Relaxed structures from a DFT study of a Ti vacancy in a stack of monoclinic HfO2(010) between TiN(001) electrodes with 3.7 more O per nm²

They can include metastable forms and reference structures, such as a clean host or a free molecule. Learned potentials proposed many of the starting structures, and made any amorphous part.

A periodic cell (Hf56N60O120Ti59), relaxed in r2SCAN:
295
Lattice="10.59 0 0 3.6134 10.0883 0 -0.6001 1.0899 30.2853" pbc="T T T"
N 8.735 0.364 0.05
Ti 6.735 0.835 -0.001
N 4.649 1.222 0.102
N 11.12 2.064 0.097
N 7.008 2.9 0.101
N 2.922 3.754 0.053
N 9.368 4.544 0.097
N 11.776 6.231 0.062
N 7.635 7.105 0.087
N 3.506 7.98 0.066
N 9.998 8.759 0.126
N 5.897 9.669 0.093
N 5.286 5.449 0.157
N 6.703 0.801 2.12
N 2.586 1.65 2.119
N 9.068 2.475 2.114
N 4.955 3.321 2.126
N 11.442 4.158 2.086
N 7.323 5.003 2.142
N 3.22 5.855 2.115
N 9.69 6.663 2.095
N 5.58 7.548 2.112
N 12.053 8.356 2.103
N 7.95 9.206 2.143
N 3.829 10.055 2.106
Ti 8.758 0.371 2.17
Ti 4.65 1.209 2.19
Ti 11.121 2.064 2.15
Ti 7.009 2.908 2.181
Ti 2.902 3.746 2.152
Ti 9.375 4.564 2.166
Ti 5.283 5.438 2.201
Ti 11.753 6.246 2.163
Ti 7.634 7.112 2.175
Ti 3.519 7.969 2.171
Ti 9.994 8.774 2.18
Ti 5.889 9.646 2.184
Ti 11.441 4.163 4.218
Ti 9.691 6.671 4.204
Ti 5.574 7.537 4.249
Ti 12.046 8.365 4.242
N 8.755 0.378 4.266
Ti 6.705 0.811 4.254
N 4.641 1.221 4.28
Ti 2.578 1.661 4.295
N 11.124 2.061 4.279
Ti 9.078 2.478 4.278
N 7.016 2.906 4.29
Ti 4.953 3.323 4.252
N 2.899 3.745 4.28
N 9.383 4.578 4.277
Ti 7.323 4.996 4.284
N 5.268 5.428 4.277
Ti 3.213 5.845 4.254
N 11.745 6.263 4.273
N 7.633 7.107 4.278
N 3.516 7.949 4.271
N 9.998 8.787 4.282
Ti 7.95 9.203 4.293
N 5.89 9.633 4.272
Ti 3.827 10.046 4.267
N 11.438 4.167 6.309
Ti 5.267 5.423 6.342
N 9.687 6.684 6.303
Ti 8.755 0.371 6.354
N 6.699 0.818 6.403
Ti 4.643 1.25 6.366
N 2.586 1.643 6.44
Ti 11.129 2.113 6.414
N 9.083 2.475 6.425
Ti 7.038 2.914 6.402
N 4.962 3.328 6.384
Ti 2.846 3.777 6.45
Ti 9.431 4.606 6.407
N 7.333 5.004 6.441
N 3.198 5.844 6.426
Ti 11.687 6.248 6.401
Ti 7.682 7.078 6.415
N 5.566 7.525 6.37
Ti 3.49 7.931 6.377
N 12.036 8.371 6.397
Ti 9.996 8.734 6.39
N 7.943 9.214 6.426
Ti 5.882 9.607 6.354
N 3.831 10.039 6.41
N 8.754 0.359 8.415
N 7.006 2.884 8.441
N 2.995 3.734 8.403
N 9.329 4.464 8.427
N 5.262 5.43 8.448
N 11.787 6.414 8.408
N 7.535 7.121 8.368
N 3.524 7.939 8.383
N 9.993 8.925 8.419
N 4.648 1.222 8.461
Ti 2.545 1.637 8.543
N 0.539 1.949 8.545
N 5.881 9.626 8.456
Ti 6.688 0.869 8.598
Ti 9.203 2.41 8.578
Ti 7.31 5.063 8.591
Ti 3.226 5.835 8.597
Ti 5.621 7.509 8.645
Ti 7.969 9.2 8.555
Ti 3.835 9.934 8.591
Ti 4.913 3.343 8.665
Ti 11.875 8.44 8.673
Ti 10.506 5.512 9.419
O 4.869 3.284 10.478
O 7.323 4.577 10.479
O 3.21 6.328 10.467
O 9.361 6.536 10.488
O 5.773 7.556 10.457
O 8.16 9.265 10.527
O 3.559 9.786 10.522
O 6.99 0.885 10.552
O 2.341 1.613 10.637
O 9.264 2.274 10.56
O 11.572 4.53 10.601
O 11.674 8.535 10.592
Hf 0.615 2.58 11.184
Hf 6.501 2.739 11.374
Hf 4.224 8.035 11.508
Hf 9.767 8.333 11.452
Hf 12.416 10.432 11.629
Hf 3.516 0.437 11.88
Hf 2.593 5.242 12.039
Hf 8.062 5.601 12.03
O 5.161 1.491 12.472
O 10.447 1.421 12.627
O 5.619 9.154 12.734
O 4.11 6.53 12.835
O 1.218 3.849 12.946
O 9.522 6.808 12.876
O 10.963 9.254 12.918
O 7.749 1.684 13.014
O 6.581 4.104 12.953
O 9.141 4.25 13.022
O 2.943 9.074 12.969
O 3.813 4.069 13.121
O 8.327 9.167 13.059
O 12.157 6.494 13.187
O 6.831 6.617 13.195
O 2.584 1.403 13.415
Hf 5.261 5.378 14.029
Hf 10.584 5.414 14.029
Hf 4.446 10.433 14.02
Hf 9.717 10.521 14.004
Hf 2.604 3.124 14.512
Hf 7.925 3.211 14.456
Hf 7.058 8.208 14.466
Hf 12.331 8.212 14.456
O 6.203 2.134 15.119
O 0.884 2.048 15.196
O 5.385 7.111 15.194
O 10.709 7.111 15.228
O 9.342 4.535 15.535
O 3.188 9.559 15.495
O 5.848 9.566 15.541
O 8.505 9.613 15.53
O 11.139 9.612 15.531
O 1.382 4.546 15.553
O 4.057 4.535 15.58
O 6.705 4.561 15.571
O 8.83 2.068 15.873
O 2.721 7.107 15.862
O 8.022 7.131 15.869
O 3.557 2.081 15.967
Hf 10.546 3.141 16.612
Hf 5.268 3.151 16.634
Hf 4.412 8.177 16.601
Hf 9.716 8.208 16.602
Hf 2.66 5.414 17.046
Hf 12.406 10.461 17.046
Hf 7.957 5.428 17.058
Hf 7.122 10.447 17.053
O 5.232 1.423 17.741
O 10.496 1.431 17.743
O 9.652 6.491 17.749
O 4.353 6.483 17.758
O 1.228 4.025 18.082
O 6.525 4.036 18.1
O 3.029 9.067 18.149
O 5.68 9.07 18.076
O 10.982 9.081 18.073
O 3.878 4.024 18.176
O 9.164 4.03 18.162
O 8.333 9.063 18.162
O 2.574 1.423 18.522
O 7.867 1.441 18.509
O 1.715 6.48 18.499
O 7.007 6.487 18.499
Hf 5.297 5.416 19.207
Hf 10.594 5.417 19.197
Hf 4.461 10.454 19.195
Hf 9.765 10.459 19.207
Hf 2.598 3.15 19.634
Hf 7.894 3.161 19.643
Hf 7.053 8.204 19.631
Hf 12.351 8.195 19.632
O 0.883 2.083 20.33
O 6.18 2.089 20.339
O 5.345 7.129 20.337
O 10.634 7.133 20.327
O 1.373 4.533 20.749
O 4.026 4.547 20.68
O 9.324 4.548 20.68
O 3.189 9.586 20.667
O 5.829 9.581 20.738
O 8.479 9.596 20.669
O 11.131 9.584 20.742
O 6.672 4.541 20.764
O 3.528 2.094 21.095
O 8.849 2.092 21.075
O 2.7 7.122 21.073
O 7.996 7.133 21.075
Hf 5.231 3.163 21.794
Hf 10.538 3.15 21.787
Hf 4.391 8.192 21.776
Hf 9.693 8.197 21.784
Hf 2.633 5.408 22.225
Hf 7.937 5.445 22.231
Hf 7.082 10.461 22.218
Hf 12.392 10.481 22.222
O -0.112 1.462 22.974
O 5.142 1.487 22.972
O 4.318 6.495 22.963
O 9.622 6.513 22.97
O 1.211 4.003 23.291
O 3.841 4.014 23.302
O 6.492 4.038 23.31
O 9.169 4.064 23.326
O 3.001 9.08 23.289
O 5.646 9.055 23.257
O 8.3 9.084 23.263
O 10.963 9.076 23.265
O 7.805 1.512 23.589
O 1.633 6.496 23.594
O 6.956 6.502 23.638
O 2.502 1.407 23.683
Hf 9.777 10.469 24.323
Hf 5.282 5.422 24.374
Hf 10.602 5.406 24.386
Hf 4.427 10.39 24.381
Hf 2.619 3.098 24.81
Hf 7.93 3.214 24.802
Hf 7.099 8.226 24.816
Hf 12.377 8.173 24.805
O 5.482 7.014 25.639
O 10.765 7.111 25.639
O 6.417 1.947 25.697
O 8.582 9.532 25.73
O 1.056 1.817 25.829
O 3.997 4.464 25.772
O 3.252 9.322 25.799
O 11.206 9.69 25.835
O 1.352 4.343 25.893
O 9.362 4.575 25.868
O 5.818 9.516 25.854
O 9.045 2.095 26.034
O 6.691 4.456 26.047
O 2.773 6.796 25.994
O 8.207 7.079 26.024
O 3.658 2.027 26.289
Hf 9.778 8.366 26.829
Hf 5.225 3.149 26.947
Hf 4.254 7.978 26.862
Hf 10.502 3.15 27.198
Hf 7.95 1.063 27.403
Hf 2.525 5.253 27.402
Hf 8.143 5.598 27.374
Hf 5.932 10.879 27.39
O 9.887 1.271 28.243
O 11.173 5.044 28.216
O 6.327 2.022 28.282
O 1.723 2.604 28.259
O 8.691 3.743 28.263
O 4.149 4.287 28.312
O 5.023 9.108 28.332
O 11.087 9.369 28.292
O 6.518 6.031 28.364
O 3.062 6.971 28.369
O 9.108 7.25 28.357
O 7.526 10.344 28.376
Ti 1.965 2.671 30.239
Ti 8.486 3.644 30.222
Ti 10.933 5.264 30.158
Ti 6.615 6.111 30.178
Ti 5.017 8.712 30.246
Ti 11.398 9.37 30.231
Ti 7.45 10.285 30.181
Ti 3.138 11.131 30.161
Ti 4.33 4.364 30.281
Ti 2.681 7.004 30.263
Ti 9.057 7.686 30.273

A periodic cell (Hf56N60O120Ti59), relaxed in r2SCAN:
295
Lattice="10.59 0 0 3.6134 10.0883 0 -0.6001 1.0899 30.2853" pbc="T T T"
N 8.716 0.335 0.043
N 2.903 3.727 0.047
N 4.633 1.19 0.1
N 11.101 2.036 0.089
N 6.988 2.865 0.1
N 9.351 4.517 0.095
N 5.269 5.415 0.145
N 11.754 6.206 0.064
N 7.619 7.072 0.09
N 3.488 7.953 0.06
N 9.979 8.727 0.134
N 5.878 9.639 0.09
N 6.684 0.765 2.118
N 2.566 1.615 2.106
Ti 11.098 2.027 2.144
N 9.048 2.442 2.105
N 4.934 3.286 2.114
Ti 2.883 3.711 2.146
N 11.421 4.125 2.075
N 7.302 4.969 2.137
N 3.198 5.825 2.098
N 9.67 6.629 2.108
N 5.558 7.513 2.103
N 12.033 8.322 2.105
N 7.928 9.172 2.142
N 3.809 10.02 2.1
Ti 8.735 0.333 2.164
Ti 4.63 1.169 2.186
Ti 6.99 2.877 2.184
Ti 9.356 4.536 2.16
Ti 5.258 5.407 2.183
Ti 11.731 6.223 2.164
Ti 7.611 7.075 2.192
Ti 3.5 7.939 2.158
Ti 9.974 8.737 2.192
Ti 5.87 9.609 2.178
Ti 4.925 3.292 4.242
Ti 11.421 4.123 4.202
Ti 3.178 5.804 4.21
Ti 5.537 7.491 4.234
Ti 12.038 8.328 4.241
N 8.738 0.341 4.264
Ti 6.686 0.758 4.268
N 4.62 1.182 4.269
Ti 2.554 1.615 4.264
N 11.104 2.021 4.27
Ti 9.065 2.445 4.269
N 6.991 2.861 4.268
N 2.876 3.705 4.264
N 9.357 4.543 4.267
Ti 7.293 4.954 4.276
N 5.239 5.385 4.282
N 11.718 6.226 4.274
Ti 9.666 6.632 4.25
N 7.606 7.063 4.266
N 3.491 7.911 4.278
N 9.98 8.742 4.282
Ti 7.92 9.167 4.294
N 5.864 9.59 4.271
Ti 3.808 10.008 4.261
Ti 4.614 1.189 6.348
Ti 7.008 2.863 6.343
N 11.417 4.133 6.297
Ti 7.584 7.037 6.34
Ti 8.758 0.336 6.358
N 6.686 0.76 6.426
N 2.566 1.591 6.414
Ti 11.121 2.088 6.41
N 9.065 2.447 6.424
N 4.939 3.268 6.372
Ti 2.832 3.752 6.403
Ti 9.414 4.529 6.395
N 7.288 4.942 6.384
Ti 5.183 5.375 6.392
N 3.161 5.797 6.372
Ti 11.735 6.184 6.385
N 9.653 6.643 6.406
N 5.535 7.467 6.399
Ti 3.473 7.855 6.45
N 12.019 8.339 6.387
Ti 9.978 8.739 6.366
N 7.918 9.165 6.429
Ti 5.853 9.56 6.361
N 3.813 10.011 6.39
N 8.756 0.345 8.42
N 4.624 1.173 8.441
N 2.965 3.612 8.36
N 9.276 4.578 8.394
N 5.278 5.348 8.407
N 11.638 6.388 8.427
N 7.571 7.023 8.374
N 3.472 8.002 8.37
N 5.865 9.593 8.438
Ti 2.509 1.576 8.541
N 0.545 1.954 8.498
N 7.005 2.841 8.454
N 9.969 8.755 8.465
Ti 6.726 0.82 8.584
Ti 9.175 2.494 8.564
Ti 4.901 3.256 8.63
Ti 7.263 4.858 8.599
Ti 9.572 6.533 8.57
Ti 5.604 7.343 8.638
Ti 7.935 9.231 8.57
Ti 3.803 9.934 8.598
Ti 11.94 8.4 8.72
Ti 2.526 5.414 9.074
O 4.851 3.239 10.448
O 5.801 7.521 10.435
O 9.337 2.343 10.527
O 1.601 4.484 10.474
O 7.308 4.551 10.5
O 3.246 6.433 10.516
O 9.259 6.657 10.463
O 8.154 9.326 10.524
O 3.586 9.793 10.519
O 7.021 0.906 10.562
O 2.33 1.586 10.612
O 11.714 8.573 10.608
Hf 0.69 2.698 11.128
Hf 6.488 2.754 11.393
Hf 9.793 8.39 11.446
Hf 4.289 8.083 11.518
Hf 12.472 10.489 11.624
Hf 3.542 0.483 11.891
Hf 8.103 5.652 11.984
Hf 2.662 5.311 12.11
O 5.185 1.526 12.504
O 10.54 1.478 12.562
O 5.672 9.199 12.732
O 9.594 6.841 12.836
O 1.209 3.952 12.912
O 4.191 6.592 12.864
O 11.008 9.3 12.931
O 7.799 1.729 13.009
O 6.593 4.128 12.964
O 9.158 4.307 13.013
O 2.988 9.137 12.973
O 8.368 9.2 13.056
O 3.856 4.104 13.158
O 6.902 6.644 13.208
O 12.204 6.561 13.238
O 2.605 1.469 13.407
Hf 10.603 5.472 14.025
Hf 4.47 10.491 14.005
Hf 9.758 10.551 14.02
Hf 5.316 5.413 14.053
Hf 7.956 3.261 14.445
Hf 2.624 3.167 14.528
Hf 7.093 8.248 14.47
Hf 12.358 8.269 14.46
O 6.233 2.173 15.122
O 0.894 2.101 15.178
O 5.432 7.152 15.211
O 10.727 7.166 15.234
O 9.368 4.581 15.531
O 3.216 9.61 15.495
O 5.873 9.616 15.531
O 8.529 9.65 15.531
O 11.16 9.663 15.546
O 1.408 4.588 15.557
O 4.088 4.579 15.599
O 6.735 4.599 15.579
O 8.852 2.114 15.875
O 2.746 7.155 15.873
O 8.05 7.17 15.877
O 3.573 2.123 15.969
Hf 5.295 3.184 16.637
Hf 10.564 3.186 16.612
Hf 4.434 8.217 16.598
Hf 9.739 8.245 16.613
Hf 2.685 5.456 17.049
Hf 12.431 10.506 17.049
Hf 7.982 5.467 17.062
Hf 7.14 10.482 17.055
O 5.25 1.455 17.742
O 10.522 1.471 17.74
O 4.374 6.524 17.765
O 9.674 6.526 17.757
O 1.248 4.059 18.084
O 6.545 4.067 18.103
O 5.701 9.104 18.074
O 11.002 9.114 18.082
O 3.897 4.058 18.182
O 9.183 4.064 18.163
O 3.048 9.107 18.152
O 8.348 9.098 18.165
O 2.591 1.454 18.523
O 7.883 1.474 18.512
O 1.733 6.512 18.504
O 7.024 6.518 18.502
Hf 5.312 5.444 19.209
Hf 10.614 5.445 19.202
Hf 4.477 10.483 19.195
Hf 9.78 10.487 19.211
Hf 2.613 3.18 19.634
Hf 7.909 3.191 19.645
Hf 7.068 8.232 19.633
Hf 12.366 8.227 19.633
O 0.896 2.109 20.331
O 6.193 2.116 20.341
O 5.361 7.154 20.341
O 10.65 7.158 20.332
O 4.039 4.57 20.683
O 9.337 4.571 20.683
O 3.202 9.61 20.668
O 5.84 9.607 20.737
O 8.493 9.618 20.672
O 11.141 9.61 20.745
O 1.385 4.557 20.752
O 6.683 4.566 20.766
O 3.538 2.116 21.096
O 8.858 2.115 21.078
O 2.711 7.144 21.074
O 8.007 7.154 21.076
Hf 5.24 3.182 21.794
Hf 10.548 3.168 21.787
Hf 4.399 8.21 21.776
Hf 9.702 8.214 21.786
Hf 2.642 5.429 22.226
Hf 7.944 5.465 22.233
Hf 7.09 10.481 22.219
Hf 12.4 10.5 22.223
O -0.106 1.478 22.976
O 5.148 1.504 22.974
O 4.323 6.512 22.967
O 9.626 6.529 22.975
O 1.218 4.015 23.292
O 3.846 4.03 23.304
O 6.498 4.051 23.311
O 9.173 4.078 23.327
O 3.003 9.095 23.29
O 5.652 9.068 23.256
O 8.303 9.1 23.265
O 10.968 9.089 23.267
O 7.806 1.523 23.589
O 1.63 6.51 23.59
O 6.958 6.514 23.639
O 2.505 1.419 23.683
Hf 9.777 10.478 24.324
Hf 5.284 5.431 24.374
Hf 10.604 5.413 24.387
Hf 4.428 10.397 24.381
Hf 2.621 3.107 24.808
Hf 7.933 3.22 24.801
Hf 7.1 8.233 24.817
Hf 12.374 8.182 24.803
O 5.482 7.019 25.641
O 10.762 7.116 25.64
O 6.414 1.955 25.695
O 8.581 9.537 25.73
O 1.054 1.82 25.828
O 3.998 4.468 25.774
O 3.25 9.324 25.797
O 5.816 9.522 25.85
O 11.201 9.694 25.838
O 1.349 4.343 25.892
O 9.362 4.573 25.869
O 9.039 2.09 26.034
O 6.692 4.461 26.044
O 2.767 6.794 25.987
O 8.2 7.082 26.033
O 3.656 2.029 26.292
Hf 9.772 8.367 26.83
Hf 5.223 3.153 26.943
Hf 4.242 7.972 26.859
Hf 10.498 3.137 27.197
Hf 7.946 1.059 27.407
Hf 2.514 5.25 27.402
Hf 8.139 5.586 27.372
Hf 5.936 10.874 27.387
O 9.879 1.251 28.24
O 11.156 5.03 28.214
O 6.307 2.004 28.28
O 1.711 2.586 28.26
O 8.673 3.718 28.257
O 4.133 4.272 28.311
O 5.019 9.092 28.331
O 11.073 9.36 28.292
O 6.513 6 28.365
O 3.045 6.963 28.363
O 9.099 7.245 28.361
O 7.519 10.315 28.378
Ti 1.946 2.643 30.245
Ti 8.469 3.609 30.217
Ti 10.913 5.237 30.156
Ti 6.601 6.082 30.182
Ti 4.999 8.682 30.238
Ti 11.379 9.349 30.233
Ti 7.432 10.248 30.183
Ti 3.126 11.103 30.155
Ti 6.11 1.898 30.27
Ti 4.314 4.337 30.273
Ti 2.663 6.975 30.268
Ti 9.038 7.661 30.258
